Relaxed structures from a DFT study of a Si dangling bond (backed by three Si) near the interface of HfSiO4 on Si(001)

They can include metastable forms and reference structures, such as a clean host or a free molecule. Learned potentials proposed many of the starting structures, and made any amorphous part.

A periodic cell (H3Hf19O88Si123, charge -1), relaxed in r2SCAN:
233
Lattice="10.8885 0 0 0 10.8885 0 -1.2979 0.0441 32.6726" pbc="T T T"
O 9.242 1.427 0.148
O 1.204 3.937 0.076
O 3.594 6.819 0.072
Si 7.55 8.549 0.326
Si 5.72 10.141 0.436
Si 0.248 5.224 0.468
Si 4.853 5.803 0.463
Si 8.093 2.488 0.644
Si 10.32 0.315 0.707
Si 2.563 7.932 0.742
Si 2.28 2.886 0.763
Si 9.314 4.185 1.732
Si 6.501 6.969 1.742
Si 6.471 1.204 1.754
Si 3.87 9.539 1.845
Si 9.111 9.523 1.835
Si 3.852 4.161 1.906
Si 1.031 1.402 2.04
Si 1.099 6.736 2.064
Si 5.198 2.679 3.139
Si 7.864 5.518 3.06
Si 10.535 8.196 3.197
Si 2.47 10.879 3.219
Si 7.864 0.015 3.263
Si 10.572 2.844 3.285
Si 5.13 8.139 3.267
Si 2.504 5.433 3.386
Si 6.559 4.1 4.481
Si 9.187 6.822 4.547
Si 3.804 1.387 4.566
Si 9.209 1.427 4.597
Si 1.069 9.528 4.556
Si 6.495 9.534 4.604
Si 1.072 4.104 4.678
Si 3.817 6.84 4.696
Si 5.144 0.024 5.949
Si 10.606 0.037 5.908
Si 7.87 2.784 5.944
Si 5.21 5.432 5.934
Si 10.566 5.495 5.95
Si 2.439 2.711 5.973
Si 2.408 8.202 5.98
Si 7.858 8.171 5.952
Si 1.067 1.358 7.33
Si 6.511 1.4 7.291
Si 3.815 4.097 7.293
Si 9.229 4.123 7.329
Si 1.041 6.842 7.316
Si 6.524 6.803 7.339
Si 3.781 9.564 7.334
Si 9.243 9.555 7.272
Si 7.875 0.02 8.632
Si 2.433 5.47 8.632
Si 2.425 0.02 8.712
Si -0.294 2.744 8.677
Si 5.164 2.749 8.664
Si 7.883 5.463 8.719
Si -0.304 8.207 8.665
Si 5.145 8.18 8.683
Si 3.817 1.403 10.03
Si 9.207 1.373 10.021
Si 1.096 4.116 10.016
Si 3.763 6.818 10.037
Si 9.243 6.856 10.047
Si 6.533 9.552 10.026
Si 6.501 4.095 10.063
Si 1.055 9.529 10.055
Si 5.176 0.037 11.381
Si 7.841 2.702 11.416
Si 2.484 2.783 11.382
Si -0.262 5.49 11.368
Si 5.131 5.473 11.405
Si 2.412 8.167 11.428
Si 7.876 8.194 11.42
Si -0.327 10.897 11.375
Si 1.094 1.381 12.63
Si 9.238 4.118 12.661
Si 3.822 9.559 12.718
Si 6.479 1.356 12.845
Si 3.82 4.124 12.828
Si 1.06 6.806 12.824
Si 6.484 6.834 12.765
Si 9.222 9.561 12.801
Si -0.238 2.759 13.93
Si 2.432 0.043 14.005
Si 7.845 5.403 14.044
Si 5.159 8.248 14.144
Si 5.144 2.747 14.242
Si 2.459 5.477 14.207
Si -0.331 8.176 14.167
Si 7.839 10.866 14.213
Si 9.309 1.452 15.296
Si 1.046 4.037 15.423
Si 9.079 6.824 15.437
Si 1.143 9.566 15.406
Si 3.658 1.381 15.51
Si 6.595 4.075 15.579
Si 3.847 6.874 15.554
Si 6.513 9.497 15.692
Si -0.138 0.197 16.61
Si -0.508 5.303 16.588
Si 5.615 5.877 16.718
Si 8.351 2.967 16.8
Si 2.727 8.529 16.829
Si 4.888 10.792 16.831
Si 2.004 2.445 16.894
Si 7.313 7.545 16.897
O 9.353 4.204 17.258
O 0.889 1.275 17.381
O 3.839 9.642 17.537
H 9.97 10.339 17.628
O 0.312 6.181 17.681
O 5.345 0.822 18.119
O 8.198 2.041 18.107
H 5.241 5.522 18.11
O 2.061 8.21 18.293
O 2.367 2.98 18.379
O 7.619 7.535 18.512
Hf 0.57 7.165 19.32
O 3.139 0.641 19.629
Si 4.771 0.998 19.616
O -0.322 0.448 19.845
O 9.902 8.562 19.781
Hf 3.184 9.414 19.901
Hf 8.828 1.718 19.963
Hf 1.505 2.095 19.99
O 9.799 5.883 20.016
O 4.142 7.729 20.096
O 5.078 2.444 20.244
O -0.127 3.26 20.154
O 7.499 0.382 20.306
O 4.323 5.041 20.265
O 1.934 6.247 20.33
Hf 8.227 7.285 20.379
O 1.26 9.213 20.355
O 8.31 3.634 20.451
Si -0.241 9.84 20.519
O 5.191 10.535 20.479
Si 9.699 4.385 20.728
Si 3.505 6.366 20.745
Si 4.231 3.615 21.026
O 2.689 3.168 21.103
O 7.59 8.987 21.282
Si 6.611 10.361 21.451
O 7.034 6.221 21.667
O 1.377 0.945 21.895
O 9.325 1.658 22.109
O 3.162 9.762 22.061
O -0.639 9.902 22.079
O 9.94 4.727 22.303
O 3.609 6.569 22.325
O 9.284 7.358 22.356
O 4.891 3.876 22.517
O 5.729 9.246 22.613
Si 2.658 0.296 22.727
O 6.905 0.573 22.658
O 3.825 1.356 22.928
Si 8.015 1.669 23.129
Si 9.649 6.032 23.23
Hf 7.338 8.004 23.211
Hf -0.191 0.388 23.332
Hf 4.122 8.194 23.335
O 7.339 3.114 23.375
Hf 6.538 5.035 23.352
O 5.727 6.966 23.911
O 2.078 7.99 24.031
O 8.24 5.901 24.067
O 1.843 10.898 24.113
Hf 4.558 2.68 24.224
O 0.039 6.179 24.181
O 8.899 0.996 24.358
O 7.834 9.147 24.668
Si 1.335 6.816 24.889
O 5.663 1.294 25.025
O -0.246 10.017 24.961
O 5.611 4.377 25.178
O 2.431 5.659 25.217
O 3.983 9.217 25.159
O 2.989 3.11 25.339
Hf 1.751 9.425 25.747
Hf 8.859 10.322 25.818
Si 2.513 4.388 26.222
O 0.946 7.675 26.204
Si 5.9 1.088 26.591
Si 4.523 9.256 26.695
O 7.441 0.686 26.925
O 1.054 4.28 26.943
O -1.061 1.176 26.958
O 5.643 8.145 27.057
O 5.061 10.714 27.095
Hf 5.698 4.416 27.245
O 1.197 10.642 27.21
O 5.597 2.486 27.304
O 8.98 9.167 27.414
O 3.578 4.61 27.451
O 3.136 9.092 27.495
O 7.62 4.703 27.746
Si 0.205 0.781 27.832
O 1.129 2.02 28.404
Si 5.797 7.647 28.624
Hf 8.405 1.096 28.693
O 5.181 6.141 28.655
Hf 0.596 4.101 28.797
O 9.567 3.202 28.9
Si 8.472 8.885 28.919
Si 8.645 4.595 28.999
O 7.383 7.672 28.985
O 3.533 0.849 29.068
O -0.926 5.607 29.062
O -0.591 0.298 29.191
O 5.251 3.811 29.542
O 7.834 10.265 29.463
Si 2.307 1.699 29.59
O 1.619 5.721 29.646
O 4.897 8.581 29.56
Hf 3.674 5.051 29.732
Hf 3.347 9.788 29.707
O 7.161 2.076 29.779
O -1.089 8.507 29.834
O 2.406 3.312 29.903
O 1.611 8.778 29.93
O 7.721 4.547 30.339
Si 6.542 3.398 30.442
Hf 0.184 7.026 30.425
O 1.569 0.676 30.616
Hf 0.189 10.104 30.767
O 3.973 5.385 31.605
O 3.823 10.243 31.58
O -0.937 6.09 31.726
O 6.104 3.181 31.968
O -1.057 10.797 32.05
O 0.407 8.429 32.072
H 1.689 2.233 32.342

A periodic cell (H3Hf19O88Si123, net moment 1 μB), relaxed in r2SCAN:
233
Lattice="10.8885 0 0 0 10.8885 0 -1.2979 0.0441 32.6726" pbc="T T T"
O 9.242 1.43 0.141
O 1.204 3.936 0.064
O 3.592 6.82 0.071
Si 4.822 5.772 0.431
Si 5.612 10.259 0.447
Si 0.25 5.224 0.453
Si 8.102 2.504 0.629
Si 10.352 0.353 0.684
Si 2.28 2.885 0.747
Si 2.546 7.927 0.722
Si 7.404 8.68 0.679
Si 9.327 4.184 1.728
Si 6.476 1.245 1.761
Si 6.452 6.865 1.786
Si 3.842 4.154 1.903
Si 3.832 9.534 1.851
Si 9.202 9.568 1.876
Si 1.04 1.416 2.044
Si 1.103 6.726 2.058
Si 5.188 2.689 3.149
Si 7.888 5.488 3.087
Si 10.559 8.17 3.223
Si 2.46 10.887 3.231
Si 7.851 0.025 3.268
Si 10.576 2.848 3.288
Si 5.12 8.153 3.271
Si 2.503 5.429 3.385
Si 6.559 4.089 4.498
Si 3.803 1.387 4.574
Si 9.22 1.427 4.598
Si 9.187 6.818 4.565
Si 1.075 9.527 4.572
Si 6.498 9.531 4.611
Si 1.077 4.103 4.684
Si 3.818 6.83 4.696
Si 10.606 0.034 5.917
Si 5.213 5.431 5.941
Si 5.144 0.023 5.954
Si 2.44 2.711 5.981
Si 7.873 2.771 5.953
Si 10.572 5.49 5.96
Si 2.418 8.198 5.988
Si 7.859 8.17 5.962
Si 1.069 1.357 7.336
Si 6.513 1.393 7.299
Si 3.817 4.096 7.299
Si 9.235 4.116 7.334
Si 1.047 6.837 7.322
Si 6.526 6.801 7.347
Si 3.786 9.561 7.341
Si 9.245 9.553 7.28
Si 7.877 0.017 8.64
Si 2.437 5.466 8.639
Si 2.427 0.017 8.716
Si -0.291 2.74 8.684
Si 5.166 2.748 8.667
Si 7.886 5.459 8.721
Si -0.299 8.204 8.668
Si 5.147 8.178 8.69
Si 3.819 1.4 10.033
Si 9.209 1.37 10.026
Si 1.1 4.112 10.021
Si 3.765 6.816 10.042
Si 9.248 6.852 10.048
Si 6.536 9.548 10.033
Si 6.504 4.092 10.066
Si 1.058 9.527 10.059
Si 5.178 0.035 11.384
Si 7.843 2.699 11.419
Si 2.487 2.78 11.385
Si -0.258 5.487 11.371
Si 5.134 5.47 11.407
Si 2.414 8.165 11.431
Si 7.88 8.19 11.423
Si -0.324 10.894 11.378
Si 1.097 1.378 12.631
Si 9.241 4.115 12.663
Si 3.824 9.556 12.72
Si 6.481 1.354 12.848
Si 3.823 4.121 12.829
Si 1.062 6.804 12.826
Si 6.487 6.83 12.767
Si 9.225 9.557 12.803
Si -0.236 2.756 13.93
Si 2.434 0.04 14.006
Si 7.847 5.399 14.044
Si 5.161 8.245 14.144
Si 5.146 2.745 14.243
Si 2.462 5.474 14.207
Si -0.328 8.173 14.168
Si 7.842 10.863 14.213
Si 9.311 1.449 15.296
Si 1.048 4.035 15.422
Si 9.08 6.821 15.436
Si 1.144 9.564 15.405
Si 3.66 1.379 15.508
Si 6.597 4.074 15.579
Si 3.849 6.872 15.553
Si 6.515 9.494 15.69
Si -0.137 0.195 16.61
Si -0.506 5.301 16.588
Si 5.616 5.874 16.719
Si 8.352 2.966 16.799
Si 2.728 8.526 16.827
Si 4.89 10.789 16.829
Si 2.006 2.444 16.892
Si 7.314 7.543 16.892
O 9.355 4.202 17.255
O 0.892 1.273 17.377
O 3.841 9.639 17.53
H 9.971 10.336 17.626
O 0.315 6.181 17.677
O 5.347 0.818 18.115
O 8.197 2.04 18.103
H 5.241 5.519 18.11
O 2.062 8.21 18.29
O 2.368 2.982 18.374
O 7.62 7.536 18.506
Hf 0.569 7.165 19.318
O 3.138 0.641 19.623
Si 4.771 0.998 19.611
O -0.324 0.45 19.842
O 9.9 8.563 19.777
Hf 3.182 9.414 19.896
Hf 8.826 1.721 19.96
Hf 1.504 2.096 19.983
O 9.799 5.884 20.012
O -0.128 3.26 20.15
O 4.143 7.73 20.09
O 5.078 2.445 20.235
O 7.499 0.384 20.305
O 4.322 5.044 20.255
O 1.933 6.249 20.328
O 1.257 9.213 20.35
Hf 8.229 7.288 20.371
O 8.309 3.636 20.452
Si -0.243 9.842 20.514
O 5.189 10.535 20.477
Si 9.7 4.387 20.725
Si 3.505 6.368 20.738
Si 4.229 3.617 21.013
O 2.688 3.167 21.097
O 7.585 8.986 21.279
Si 6.609 10.362 21.446
O 7.032 6.223 21.662
O 1.375 0.946 21.892
O 9.324 1.66 22.11
O 3.158 9.758 22.057
O -0.64 9.903 22.076
O 9.945 4.729 22.3
O 3.611 6.572 22.319
O 9.282 7.359 22.353
O 4.89 3.878 22.505
O 5.724 9.244 22.614
Si 2.656 0.293 22.719
O 6.903 0.57 22.657
O 3.825 1.35 22.922
Si 8.01 1.668 23.126
Si 9.648 6.033 23.228
Hf 7.334 8.002 23.203
Hf -0.193 0.394 23.32
Hf 6.54 5.038 23.332
Hf 4.12 8.191 23.331
O 7.329 3.11 23.373
O 5.725 6.964 23.908
O 2.069 7.992 24.024
O 8.237 5.899 24.061
O 1.843 10.898 24.108
Hf 4.563 2.678 24.202
O 0.032 6.182 24.189
O 8.895 0.994 24.356
O 7.83 9.14 24.667
Si 1.334 6.816 24.885
O 5.669 1.302 25.019
O -0.242 10.018 24.96
O 5.611 4.38 25.171
O 2.434 5.661 25.211
O 3.966 9.206 25.174
O 3 3.109 25.331
Hf 1.738 9.429 25.73
Hf 8.854 10.319 25.801
Si 2.519 4.387 26.207
O 0.959 7.674 26.207
Si 5.903 1.095 26.582
Si 4.524 9.265 26.699
O 7.44 0.679 26.922
O 1.059 4.276 26.933
O -1.06 1.175 26.951
O 5.653 8.166 27.076
O 5.054 10.729 27.088
Hf 5.704 4.421 27.214
O 1.202 10.627 27.222
O 5.617 2.493 27.306
O 3.58 4.609 27.446
O 8.974 9.168 27.407
O 3.158 9.094 27.534
O 7.621 4.715 27.735
Si 0.205 0.775 27.82
O 1.129 2.015 28.394
O 5.182 6.144 28.648
Si 5.799 7.649 28.633
Hf 8.403 1.096 28.68
Hf 0.595 4.094 28.78
O 9.564 3.207 28.887
Si 8.47 8.889 28.908
Si 8.642 4.6 28.985
O 7.384 7.674 29.007
O 3.535 0.843 29.063
O -0.927 5.611 29.057
O -0.593 0.301 29.185
O 5.247 3.807 29.544
O 7.837 10.265 29.469
Si 2.308 1.695 29.577
O 1.616 5.716 29.639
O 4.91 8.566 29.604
Hf 3.675 5.044 29.698
Hf 3.348 9.775 29.67
O 7.17 2.073 29.786
O -1.087 8.508 29.822
O 2.405 3.308 29.892
O 1.615 8.772 29.93
O 7.72 4.552 30.329
Si 6.545 3.4 30.429
Hf 0.175 7.016 30.397
O 1.57 0.673 30.608
Hf 0.194 10.1 30.74
O 3.971 5.383 31.588
O 3.834 10.268 31.57
O -0.95 6.096 31.721
O 6.109 3.194 31.963
O -1.043 10.798 32.042
O 0.396 8.424 32.059
H 1.69 2.224 32.332

A periodic cell (H3Hf19O88Si123, charge +1), relaxed in r2SCAN:
233
Lattice="10.8885 0 0 0 10.8885 0 -1.2979 0.0441 32.6726" pbc="T T T"
O 9.241 1.442 0.142
O 1.196 3.937 0.06
O 3.587 6.828 0.075
Si 0.248 5.231 0.437
Si 4.795 5.761 0.401
Si 5.538 10.34 0.461
Si 8.105 2.525 0.62
Si 10.373 0.393 0.665
Si 2.28 2.887 0.725
Si 2.529 7.93 0.709
Si 7.291 8.789 1.039
Si 9.333 4.189 1.729
Si 6.471 1.282 1.76
Si 6.441 6.804 1.81
Si 3.839 4.15 1.894
Si 3.797 9.542 1.855
Si 9.268 9.573 1.89
Si 1.051 1.429 2.047
Si 1.105 6.72 2.055
Si 7.907 5.47 3.113
Si 2.45 0.004 3.245
Si 5.181 2.701 3.159
Si 10.58 8.147 3.249
Si 7.816 0.022 3.263
Si 10.582 2.855 3.285
Si 5.115 8.184 3.273
Si 2.503 5.422 3.379
Si 6.561 4.08 4.511
Si 3.802 1.389 4.582
Si 9.239 1.415 4.587
Si 9.189 6.815 4.584
Si 1.083 9.524 4.587
Si 6.492 9.533 4.637
Si 1.081 4.101 4.689
Si 3.827 6.812 4.69
Si 10.609 0.025 5.925
Si 7.876 2.748 5.949
Si 5.222 5.427 5.949
Si 5.138 0.029 5.97
Si 2.441 2.71 5.989
Si 10.579 5.484 5.969
Si 2.435 8.192 5.988
Si 7.86 8.167 5.975
Si 1.071 1.354 7.341
Si 6.517 1.388 7.31
Si 3.819 4.094 7.304
Si 9.241 4.101 7.331
Si 1.058 6.831 7.324
Si 9.246 9.551 7.29
Si 6.528 6.798 7.356
Si 3.789 9.556 7.35
Si 7.879 0.012 8.65
Si 2.442 5.462 8.646
Si 2.426 0.011 8.72
Si -0.287 2.734 8.69
Si 5.17 2.748 8.672
Si 7.891 5.447 8.719
Si -0.291 8.2 8.669
Si 5.151 8.175 8.699
Si 3.822 1.395 10.033
Si 9.211 1.367 10.032
Si 1.103 4.108 10.025
Si 3.768 6.812 10.048
Si 9.253 6.843 10.046
Si 6.539 9.544 10.041
Si 6.508 4.089 10.071
Si 1.059 9.522 10.064
Si 5.18 0.032 11.387
Si 7.845 2.696 11.423
Si 2.491 2.775 11.386
Si -0.255 5.483 11.373
Si 5.138 5.467 11.411
Si 2.416 8.161 11.435
Si 7.886 8.182 11.423
Si -0.322 10.889 11.381
Si 1.1 1.375 12.632
Si 9.243 4.112 12.664
Si 3.826 9.553 12.722
Si 6.483 1.351 12.849
Si 3.826 4.117 12.829
Si 1.065 6.8 12.828
Si 6.491 6.827 12.768
Si 9.227 9.552 12.804
Si -0.233 2.753 13.929
Si 2.436 0.038 14.006
Si 7.85 5.397 14.045
Si 5.164 8.242 14.143
Si 5.149 2.742 14.243
Si 2.465 5.471 14.207
Si -0.325 8.169 14.169
Si 7.844 10.859 14.212
Si 9.313 1.446 15.294
Si 1.049 4.034 15.419
Si 9.082 6.819 15.435
Si 1.146 9.562 15.403
Si 3.662 1.378 15.507
Si 6.598 4.072 15.578
Si 3.851 6.869 15.552
Si 6.516 9.493 15.687
Si -0.136 0.192 16.609
Si -0.503 5.3 16.587
Si 5.618 5.872 16.717
Si 8.353 2.965 16.795
Si 2.73 8.525 16.825
Si 4.891 10.788 16.826
Si 2.006 2.443 16.888
Si 7.315 7.542 16.888
O 9.357 4.199 17.249
O 0.893 1.272 17.371
O 3.843 9.637 17.522
H 9.972 10.332 17.623
O 0.318 6.181 17.673
O 5.348 0.817 18.111
O 8.194 2.037 18.097
H 5.244 5.515 18.107
O 2.061 8.211 18.285
O 2.368 2.985 18.368
O 7.62 7.539 18.5
Hf 0.568 7.167 19.316
O 3.136 0.642 19.617
Si 4.769 0.999 19.606
O -0.33 0.453 19.837
O 9.895 8.565 19.773
Hf 3.179 9.416 19.894
Hf 8.822 1.725 19.956
Hf 1.501 2.099 19.976
O 9.796 5.887 20.007
O -0.132 3.261 20.144
O 4.142 7.734 20.084
O 5.076 2.448 20.226
O 4.319 5.049 20.245
O 7.494 0.389 20.304
O 1.931 6.254 20.326
O 1.253 9.216 20.343
O 8.306 3.639 20.449
Hf 8.229 7.293 20.364
Si -0.246 9.845 20.507
O 5.184 10.537 20.474
Si 9.697 4.389 20.72
Si 3.503 6.372 20.731
Si 4.226 3.621 21
O 2.686 3.169 21.09
O 7.58 8.988 21.275
Si 6.604 10.364 21.442
O 7.028 6.228 21.656
O 1.371 0.95 21.885
O 9.319 1.664 22.109
O 3.153 9.756 22.054
O -0.644 9.908 22.07
O 9.942 4.731 22.296
O 3.612 6.575 22.313
O 9.279 7.361 22.351
O 4.887 3.883 22.492
O 5.718 9.244 22.614
Si 2.651 0.293 22.71
O 6.898 0.568 22.656
O 3.824 1.346 22.915
Si 8.002 1.669 23.122
Si 9.646 6.034 23.224
Hf 7.329 8.002 23.196
Hf -0.198 0.403 23.306
Hf 6.539 5.043 23.314
Hf 4.116 8.189 23.329
O 7.313 3.108 23.369
O 5.721 6.963 23.905
O 2.058 7.994 24.016
O 8.233 5.898 24.055
O 1.837 10.902 24.1
Hf 4.57 2.676 24.181
O 0.028 6.178 24.189
O 8.888 0.996 24.353
O 7.823 9.136 24.668
Si 1.331 6.814 24.88
O 5.677 1.31 25.014
O -0.244 10.021 24.955
O 5.612 4.385 25.164
O 2.436 5.664 25.209
O 3.944 9.197 25.187
O 3.014 3.11 25.324
Hf 1.717 9.433 25.706
Hf 8.847 10.321 25.787
Si 2.526 4.385 26.196
O 0.962 7.675 26.205
Si 5.904 1.102 26.576
Si 4.522 9.271 26.702
O 7.437 0.674 26.922
O -1.058 1.176 26.949
O 1.067 4.266 26.926
O 5.659 8.181 27.086
O 5.043 10.741 27.079
Hf 5.713 4.425 27.186
O 1.203 10.61 27.231
O 5.633 2.499 27.31
O 3.584 4.607 27.444
O 8.974 9.176 27.403
O 3.176 9.091 27.572
O 7.627 4.721 27.726
Si 0.207 0.768 27.813
O 1.136 2.004 28.393
O 5.188 6.143 28.64
Si 5.803 7.65 28.635
Hf 8.402 1.096 28.671
Hf 0.599 4.084 28.768
O 9.567 3.21 28.88
Si 8.469 8.893 28.898
Si 8.645 4.603 28.975
O 7.388 7.675 29.013
O 3.546 0.831 29.075
O -0.922 5.614 29.053
O -0.593 0.304 29.184
O 7.841 10.267 29.474
Si 2.314 1.687 29.574
O 5.245 3.803 29.552
O 1.618 5.71 29.634
O 4.92 8.551 29.632
Hf 3.352 9.757 29.645
Hf 3.681 5.038 29.666
O 7.18 2.072 29.799
O -1.083 8.51 29.811
O 2.408 3.301 29.889
O 1.615 8.762 29.937
O 7.724 4.557 30.323
Si 6.551 3.404 30.42
Hf 0.171 7.008 30.368
O 1.579 0.66 30.611
Hf 0.195 10.095 30.721
O 3.973 5.394 31.575
O 3.871 10.258 31.576
O -0.956 6.105 31.714
O 6.114 3.211 31.962
O -1.042 10.79 32.043
O 0.382 8.426 32.056
H 1.679 2.222 32.308

A periodic cell (H3Hf19O88Si123, charge +1), relaxed in HSE06:
233
Lattice="10.8885 0 0 0 10.8885 0 -1.2979 0.0441 32.6726" pbc="T T T"
O 1.193 3.938 0.096
O 3.596 6.834 0.102
O 9.245 1.436 0.165
Si 4.797 5.762 0.412
Si 0.249 5.232 0.459
Si 5.535 10.347 0.485
Si 8.113 2.523 0.629
Si 10.376 0.389 0.685
Si 2.531 7.931 0.722
Si 2.28 2.891 0.751
Si 7.281 8.8 1.096
Si 9.336 4.189 1.741
Si 6.476 1.285 1.773
Si 6.439 6.798 1.828
Si 3.843 4.155 1.91
Si 3.798 9.54 1.873
Si 9.274 9.579 1.917
Si 1.051 1.428 2.066
Si 1.108 6.724 2.069
Si 7.911 5.469 3.126
Si 5.185 2.704 3.169
Si 2.453 0.005 3.26
Si 7.819 0.028 3.279
Si 10.582 2.857 3.297
Si 10.583 8.149 3.265
Si 5.117 8.181 3.285
Si 2.507 5.428 3.391
Si 6.566 4.08 4.52
Si 3.806 1.392 4.59
Si 9.24 1.419 4.599
Si 9.191 6.815 4.593
Si 1.087 9.525 4.599
Si 6.493 9.535 4.644
Si 1.084 4.104 4.697
Si 3.829 6.815 4.703
Si 10.612 0.028 5.929
Si 5.14 0.031 5.974
Si 2.444 2.712 5.992
Si 7.879 2.752 5.958
Si 5.226 5.428 5.954
Si 10.581 5.486 5.974
Si 2.438 8.194 5.996
Si 7.862 8.169 5.979
Si 1.074 1.357 7.342
Si 6.519 1.39 7.311
Si 3.822 4.096 7.304
Si 9.243 4.105 7.335
Si 1.06 6.834 7.327
Si 9.249 9.554 7.29
Si 6.531 6.8 7.358
Si 3.792 9.56 7.354
Si 7.882 0.014 8.646
Si 2.445 5.465 8.643
Si 2.429 0.015 8.719
Si -0.284 2.736 8.688
Si 5.173 2.75 8.669
Si 7.894 5.451 8.718
Si -0.289 8.203 8.667
Si 5.154 8.178 8.696
Si 3.824 1.399 10.028
Si 9.215 1.369 10.026
Si 1.107 4.11 10.018
Si 3.771 6.816 10.042
Si 9.257 6.847 10.04
Si 6.544 9.546 10.034
Si 6.511 4.091 10.065
Si 1.062 9.526 10.059
Si 5.184 0.036 11.374
Si 7.848 2.698 11.413
Si 2.495 2.78 11.378
Si -0.25 5.485 11.36
Si 5.141 5.471 11.4
Si 2.42 8.165 11.425
Si 7.889 8.185 11.414
Si -0.32 10.893 11.373
Si 1.103 1.379 12.62
Si 9.247 4.116 12.648
Si 3.832 9.557 12.706
Si 6.485 1.352 12.836
Si 3.831 4.121 12.817
Si 1.069 6.8 12.812
Si 6.495 6.83 12.755
Si 9.229 9.555 12.791
Si -0.232 2.758 13.912
Si 2.445 0.043 13.987
Si 7.854 5.4 14.026
Si -0.322 8.169 14.145
Si 5.17 8.246 14.125
Si 5.154 2.747 14.226
Si 2.47 5.475 14.19
Si 7.842 10.859 14.195
Si 9.309 1.448 15.27
Si 1.053 4.039 15.398
Si 9.085 6.823 15.412
Si 1.153 9.559 15.371
Si 3.669 1.383 15.488
Si 3.86 6.876 15.529
Si 6.607 4.075 15.556
Si 6.517 9.491 15.671
Si -0.133 0.188 16.565
Si -0.5 5.305 16.562
Si 5.627 5.878 16.688
Si 8.358 2.967 16.777
Si 2.736 8.531 16.803
Si 4.893 10.791 16.811
Si 2.004 2.439 16.86
Si 7.324 7.544 16.871
O 9.361 4.202 17.211
O 0.9 1.262 17.312
O 3.84 9.646 17.5
H 9.988 10.333 17.591
O 0.308 6.183 17.657
O 5.348 0.812 18.1
O 8.207 2.055 18.087
H 5.244 5.515 18.073
O 2.349 2.971 18.345
O 2.068 8.213 18.259
O 7.637 7.539 18.479
Hf 0.582 7.171 19.291
O 3.149 0.652 19.613
Si 4.78 1.006 19.597
O -0.329 0.457 19.821
O 9.912 8.566 19.76
Hf 8.826 1.734 19.947
Hf 3.191 9.425 19.881
Hf 1.519 2.115 19.978
O 9.81 5.893 20.002
O -0.121 3.266 20.147
O 4.149 7.743 20.056
O 5.083 2.458 20.21
O 4.337 5.062 20.241
O 7.495 0.404 20.302
O 1.949 6.264 20.302
Hf 8.242 7.301 20.348
O 1.265 9.227 20.314
O 8.325 3.649 20.444
Si -0.233 9.851 20.488
O 5.193 10.548 20.468
Si 9.713 4.398 20.715
Si 3.516 6.387 20.712
Si 4.244 3.633 20.99
O 2.706 3.185 21.078
O 7.583 8.993 21.26
Si 6.614 10.371 21.433
O 7.05 6.24 21.653
O 1.38 0.96 21.876
O 3.161 9.767 22.045
O -0.623 9.913 22.049
O 9.322 1.662 22.103
O 9.956 4.743 22.288
O 3.622 6.608 22.289
O 9.287 7.369 22.339
O 4.904 3.887 22.483
O 5.729 9.25 22.606
Si 2.655 0.3 22.7
O 6.911 0.566 22.654
O 3.817 1.356 22.924
Si 8.01 1.67 23.117
Si 9.656 6.045 23.211
Hf 7.34 8.008 23.181
Hf -0.195 0.405 23.292
Hf 6.558 5.047 23.304
Hf 4.128 8.2 23.33
O 7.324 3.108 23.361
O 5.733 6.967 23.886
O 8.247 5.905 24.043
O 2.074 7.992 24.022
O 1.833 10.901 24.081
Hf 4.572 2.689 24.177
O 0.037 6.191 24.176
O 8.899 0.997 24.345
O 7.845 9.126 24.662
Si 1.333 6.82 24.879
O -0.243 10.033 24.944
O 5.676 1.327 25.016
O 5.626 4.392 25.155
O 2.429 5.669 25.222
O 3.937 9.201 25.2
O 3.023 3.127 25.324
Hf 1.709 9.443 25.693
Hf 8.848 10.32 25.782
Si 2.531 4.39 26.203
O 0.955 7.687 26.193
Si 5.906 1.111 26.573
Si 4.51 9.289 26.715
O 7.433 0.667 26.919
O 1.082 4.258 26.939
O -1.064 1.174 26.961
O 5.644 8.199 27.099
O 5.033 10.761 27.073
Hf 5.721 4.434 27.181
O 1.2 10.629 27.208
O 5.652 2.51 27.306
O 3.595 4.613 27.445
O 8.976 9.187 27.41
O 3.172 9.112 27.59
O 7.632 4.727 27.73
Si 0.205 0.768 27.817
O 1.128 2 28.408
O 5.186 6.147 28.64
Si 5.795 7.657 28.641
Hf 8.402 1.093 28.669
Hf 0.598 4.081 28.774
O 9.566 3.21 28.878
Si 8.469 8.897 28.901
Si 8.645 4.598 28.977
O 7.379 7.689 29.011
O 3.534 0.828 29.101
O -0.921 5.604 29.067
O -0.59 0.298 29.186
O 7.849 10.268 29.481
Si 2.302 1.683 29.59
O 5.251 3.81 29.564
O 1.613 5.705 29.645
O 4.912 8.544 29.645
Hf 3.683 5.034 29.676
Hf 3.351 9.756 29.668
O 7.185 2.074 29.796
O -1.088 8.504 29.818
O 2.404 3.298 29.89
O 1.608 8.773 29.95
O 7.728 4.552 30.323
Si 6.558 3.401 30.424
Hf 0.163 7.002 30.382
O 1.568 0.664 30.628
Hf 0.185 10.093 30.732
O 3.963 5.394 31.586
O 3.88 10.254 31.602
O -0.949 6.099 31.735
O 6.131 3.204 31.967
O 0.391 8.419 32.064
O -1.041 10.778 32.069
H 1.672 2.231 32.326
